Relaxed structures from a DFT study of Ga on Al's site next to a vacancy of O in Al2O3 (R-3c)

They can include metastable forms, forms that only their symmetry keeps from distorting, and reference structures, such as a clean host or a free molecule. Many lattices were held, and may come from another functional. Learned potentials proposed many of the starting structures, and made any amorphous part.

A supercell with the defect (75 Al, 1 Ga and 113 O atoms), relaxed in r2SCAN:
189
Lattice="4.7596 10.9917 -4.3321 7.1393 -9.6178 -4.3321 -11.8989 -1.374 -4.3321" pbc="T T T"
Al -0.007 0.001 -11.064
Al 2.389 1.361 -10.69
Al 0.004 -2.742 -10.592
Al -2.395 1.373 -10.578
O -0.921 -4.122 -9.751
O 1.656 2.859 -9.752
O -0.924 4.119 -9.751
O -3.102 -5.402 -9.749
O -3.11 -2.868 -9.746
O 1.652 -2.854 -9.748
O -0.737 -1.265 -9.748
O 4.047 -1.277 -9.716
O -3.306 -0.005 -9.746
O 1.445 0.006 -9.745
O 6.223 -0.001 -9.745
O -0.752 1.263 -9.734
O 4.034 1.266 -9.743
O -3.117 2.863 -9.741
O -3.112 5.389 -9.747
Al -4.748 -5.502 -8.902
Al 0.005 -5.496 -8.901
Al -2.38 -1.377 -8.903
Al 2.379 -1.36 -8.915
Al 7.137 -1.374 -8.905
Al 0.01 2.743 -8.914
Al 4.752 2.743 -8.914
Al -4.763 2.75 -8.904
Al -2.394 6.881 -8.898
Al -2.373 -4.123 -8.419
Al 2.379 -4.115 -8.426
Al -4.755 -0.001 -8.428
Al 0.003 0.002 -8.427
Al 4.756 0.001 -8.427
Al 9.519 -0.003 -8.424
Al -2.379 4.123 -8.416
Al 2.379 4.115 -8.428
Al -4.748 8.332 -8.409
Al -4.835 -8.257 -8.343
O -6.458 -8.35 -7.568
O -1.637 -8.316 -7.567
O -4.027 -6.774 -7.6
O 0.729 -6.759 -7.585
O -6.216 -5.507 -7.586
O -1.458 -5.49 -7.579
O 3.3 -5.493 -7.581
O -4.03 -4.241 -7.583
O 0.729 -4.231 -7.582
O 5.496 -4.243 -7.569
O -6.409 -2.64 -7.583
O -1.65 -2.638 -7.581
O 3.109 -2.64 -7.574
O 7.872 -2.644 -7.578
O -3.836 -1.378 -7.583
O 0.921 -1.373 -7.58
O 5.687 -1.377 -7.576
O 10.442 -1.37 -7.582
O -6.399 -0.114 -7.594
O -1.651 -0.113 -7.579
O 3.108 -0.113 -7.576
O 7.871 -0.116 -7.58
O -4.029 1.487 -7.585
O 0.727 1.487 -7.578
O 5.488 1.483 -7.58
O 10.237 1.491 -7.585
O 3.301 2.75 -7.577
O 8.049 2.743 -7.583
O -6.214 2.755 -7.586
O -1.458 2.751 -7.576
O -4.03 4.017 -7.579
O 0.728 4.012 -7.58
O 5.487 4.011 -7.581
O -6.409 5.613 -7.584
O -1.651 5.605 -7.578
O 3.105 5.607 -7.579
O -3.838 6.881 -7.585
O 0.922 6.869 -7.579
O -6.416 8.142 -7.585
O -1.642 8.129 -7.575
O -3.901 -9.589 -7.539
O -4.009 9.694 -7.504
Al 2.381 1.373 -6.751
Al -7.161 -6.858 -6.724
Al -2.377 -6.87 -6.73
Al 2.374 -6.871 -6.744
Al -4.76 -2.75 -6.738
Al 0.001 -2.747 -6.741
Al 4.759 -2.747 -6.739
Al 9.524 -2.734 -6.74
Al -7.109 1.372 -6.744
Al -2.38 1.373 -6.746
Al 7.133 1.367 -6.742
Al -4.756 5.511 -6.747
Al -0.002 5.496 -6.74
Al 4.759 5.498 -6.745
Al -2.386 9.616 -6.733
Al 2.373 -9.619 -6.261
Al -4.766 -5.493 -6.251
Al 0 -5.495 -6.257
Al 4.751 -5.495 -6.257
Al -7.138 -1.374 -6.255
Al -2.382 -1.376 -6.259
Al 2.381 -1.375 -6.261
Al 7.138 -1.379 -6.257
Al -0.002 2.747 -6.264
Al 4.763 2.747 -6.264
Al -9.482 2.782 -6.301
Al -4.754 2.759 -6.257
Al -2.38 6.876 -6.255
Al 2.382 6.87 -6.257
Al 7.132 6.882 -6.253
O 4.028 -9.73 -5.42
O 1.651 -8.13 -5.417
O 6.427 -8.117 -5.412
O -0.919 -6.858 -5.404
O 3.842 -6.87 -5.415
O -3.114 -5.605 -5.419
O 1.653 -5.605 -5.416
O 6.455 -5.643 -5.413
O -5.495 -4.011 -5.415
O -0.729 -4.009 -5.415
O 4.037 -4.018 -5.41
O -3.302 -2.751 -5.417
O 6.222 -2.76 -5.414
O -8.062 -2.734 -5.415
O 1.458 -2.747 -5.416
O -10.269 -1.489 -5.435
O -5.485 -1.486 -5.418
O -0.733 -1.486 -5.417
O 4.033 -1.488 -5.414
O -7.816 0.133 -5.442
O -3.109 0.111 -5.417
O 1.649 0.114 -5.414
O 6.412 0.106 -5.418
O -5.666 1.385 -5.418
O -0.92 1.374 -5.411
O 3.838 1.374 -5.418
O -7.863 2.646 -5.427
O -3.106 2.638 -5.418
O 1.65 2.638 -5.416
O 6.411 2.637 -5.417
O -5.487 4.241 -5.416
O -0.724 4.228 -5.403
O 4.035 4.235 -5.419
O -3.299 5.498 -5.413
O 1.459 5.491 -5.408
O 6.217 5.501 -5.416
O -0.726 6.752 -5.41
O 4.033 6.764 -5.415
O 1.649 8.352 -5.414
O 6.41 8.367 -5.423
O 3.83 9.618 -5.417
Ga -9.704 0.356 -4.957
Al 4.738 -8.254 -4.569
Al -2.381 -4.124 -4.573
Al 2.378 -4.12 -4.57
Al -4.764 0.002 -4.575
Al -0.002 -0.006 -4.58
Al 4.763 0 -4.574
Al -2.386 4.125 -4.578
Al 2.39 4.118 -4.596
Al 4.775 8.256 -4.573
Al 2.371 -6.868 -4.091
Al -4.762 -2.749 -4.09
Al -0.002 -2.748 -4.095
Al 4.762 -2.75 -4.09
Al -7.153 1.356 -4.083
Al -2.39 1.367 -4.103
Al 2.385 1.373 -4.107
Al 0.002 5.496 -4.09
Al 4.766 5.506 -4.099
O 0.918 -4.119 -3.252
O -1.652 -2.858 -3.25
O 3.11 -2.856 -3.25
O -4.027 -1.263 -3.252
O 0.724 -1.257 -3.261
O 3.301 0.007 -3.25
O -1.67 2.857 -3.254
O 3.121 2.862 -3.257
O 3.108 5.392 -3.26
O 3.1 -5.381 -3.248
O -6.209 -0.002 -3.249
O -1.457 0.007 -3.246
O -4.029 1.264 -3.25
O 0.737 1.282 -3.235
O 0.929 4.1 -3.223
Al -2.385 -1.377 -2.409
Al 2.377 -1.37 -2.401
Al -0.054 2.744 -2.44
Al -0.009 -0.014 -1.929
